Relaxed structures: Fm-3m Au(111) on I4/mmm Ba2ZrS4(001)

10 cells of Au(111) on 3 of Ba2ZrS4(001), with [1-21] along [010]; the film is strained by +2.3% and −1.5% in the plane and −0.6% along its normal. The learned potential PET-MAD placed the film on the substrate, for up to three pairs of terminations. DFT then relaxed up to 6 Å on each side of the interface, with the rest of the substrate held and the rest of the film rigid, and the same atoms of each slab alone.

The interface (Au50Ba18S36Zr9), relaxed in r2SCAN+rVV10:
113
Lattice="4.9585 0 0 0 14.8754 0 0 0 46.08" pbc="T T F"
S 4.952 4.953 6.562
S 4.952 9.911 6.562
S 4.952 14.87 6.562
Ba 2.486 2.478 6.997
Ba 2.486 7.436 6.997
Ba 2.486 12.395 6.997
S 0.006 2.477 9.136
Zr 0.003 4.956 9.1
S 2.48 4.956 9.135
S 0.006 7.435 9.136
Zr 0.003 9.915 9.1
S 2.48 9.915 9.135
S 0.006 12.393 9.136
Zr 0.003 14.873 9.1
S 2.48 14.873 9.135
Ba 2.479 2.479 11.372
Ba 2.479 7.438 11.372
Ba 2.479 12.396 11.372
S 0 0 11.715
S 0 4.958 11.715
S 0 9.917 11.715
S 2.479 2.479 14.438
S 2.479 7.438 14.438
S 2.479 12.396 14.438
Ba 0 0 14.781
Ba 0 4.958 14.781
Ba 0 9.917 14.781
S 2.479 0 17.017
S 0 2.479 17.017
Zr 2.479 2.479 17.017
S 2.479 4.958 17.017
S 0 7.438 17.017
Zr 2.479 7.438 17.017
S 2.479 9.917 17.017
S 0 12.396 17.017
Zr 2.479 12.396 17.017
Ba 0 0 19.254
Ba 0 4.958 19.254
Ba 0 9.917 19.254
S 2.479 2.479 19.597
S 2.479 7.438 19.597
S 2.479 12.396 19.597
S 0 0 22.32
S 0 4.958 22.32
S 0 9.917 22.32
Ba 2.479 2.479 22.663
Ba 2.479 7.438 22.663
Ba 2.479 12.396 22.663
S 4.951 2.482 24.894
S 2.466 4.955 24.894
Zr 4.941 4.959 24.882
S 4.942 7.436 24.88
S 2.465 9.917 24.897
Zr 4.941 9.912 24.884
S 4.949 12.387 24.902
S 2.467 14.872 24.882
Zr 4.943 14.873 24.888
Ba 2.48 2.479 27.098
Ba 2.442 7.435 27.073
Ba 2.47 12.391 27.097
S 0.005 0.003 27.436
S 0.003 4.97 27.468
S 0 9.885 27.479
Au 4.457 5.877 29.882
Au 4.466 8.819 29.89
Au 4.437 14.777 29.934
Au 4.48 2.858 30.108
Au 2.006 4.341 30.115
Au 2.012 10.341 30.101
Au 4.48 11.836 30.089
Au 1.981 1.419 30.182
Au 1.968 7.348 30.2
Au 1.978 13.268 30.193
Au 3.724 4.408 32.448
Au 3.797 7.34 32.358
Au 3.72 10.28 32.444
Au 3.738 1.362 32.458
Au 1.229 2.902 32.503
Au 1.246 5.843 32.478
Au 1.243 8.844 32.479
Au 1.23 11.774 32.501
Au 3.745 13.315 32.452
Au 1.232 14.78 32.483
Au 0.451 1.388 34.812
Au 2.931 2.876 34.812
Au 0.451 4.363 34.812
Au 2.931 5.851 34.812
Au 0.451 7.338 34.812
Au 2.931 8.826 34.812
Au 0.451 10.313 34.812
Au 2.931 11.801 34.812
Au 0.451 13.288 34.812
Au 2.931 14.776 34.812
Au 2.117 1.383 37.167
Au 4.596 2.871 37.167
Au 2.117 4.358 37.167
Au 4.596 5.846 37.167
Au 2.117 7.334 37.167
Au 4.596 8.821 37.167
Au 2.117 10.309 37.167
Au 4.596 11.796 37.167
Au 2.117 13.284 37.167
Au 4.596 14.771 37.167
Au 3.781 1.384 39.577
Au 1.302 2.872 39.577
Au 3.781 4.359 39.577
Au 1.302 5.847 39.577
Au 3.781 7.334 39.577
Au 1.302 8.822 39.577
Au 3.781 10.309 39.577
Au 1.302 11.797 39.577
Au 3.781 13.284 39.577
Au 1.302 14.772 39.577

The strained slab of Fm-3m Au(111) alone (Au50), relaxed in r2SCAN+rVV10:
50
Lattice="4.9585 0 0 0 14.8754 0 0 0 23.04" pbc="T T F"
Au 2.019 1.374 6.812
Au 4.497 2.862 6.812
Au 2.018 4.35 6.814
Au 4.497 5.838 6.813
Au 2.018 7.327 6.813
Au 4.497 8.815 6.811
Au 2.018 10.301 6.81
Au 4.498 11.788 6.81
Au 2.018 13.275 6.81
Au 4.498 14.762 6.811
Au 3.704 1.373 9.189
Au 1.225 2.86 9.19
Au 3.704 4.349 9.19
Au 1.226 5.837 9.19
Au 3.705 7.325 9.19
Au 1.225 8.813 9.189
Au 3.704 10.3 9.189
Au 1.224 11.787 9.189
Au 3.704 13.273 9.189
Au 1.225 14.761 9.189
Au 0.423 1.373 11.528
Au 2.902 2.861 11.528
Au 0.423 4.348 11.528
Au 2.902 5.836 11.528
Au 0.423 7.323 11.528
Au 2.902 8.811 11.528
Au 0.423 10.298 11.528
Au 2.902 11.786 11.528
Au 0.423 13.274 11.528
Au 2.902 14.761 11.528
Au 2.089 1.368 13.883
Au 4.568 2.856 13.883
Au 2.089 4.343 13.883
Au 4.568 5.831 13.883
Au 2.089 7.319 13.883
Au 4.568 8.806 13.883
Au 2.089 10.294 13.883
Au 4.568 11.781 13.883
Au 2.089 13.269 13.883
Au 4.568 14.756 13.883
Au 3.753 1.369 16.293
Au 1.274 2.857 16.293
Au 3.753 4.344 16.293
Au 1.274 5.832 16.293
Au 3.753 7.319 16.293
Au 1.274 8.807 16.293
Au 3.753 10.294 16.293
Au 1.274 11.782 16.293
Au 3.753 13.269 16.293
Au 1.274 14.757 16.293
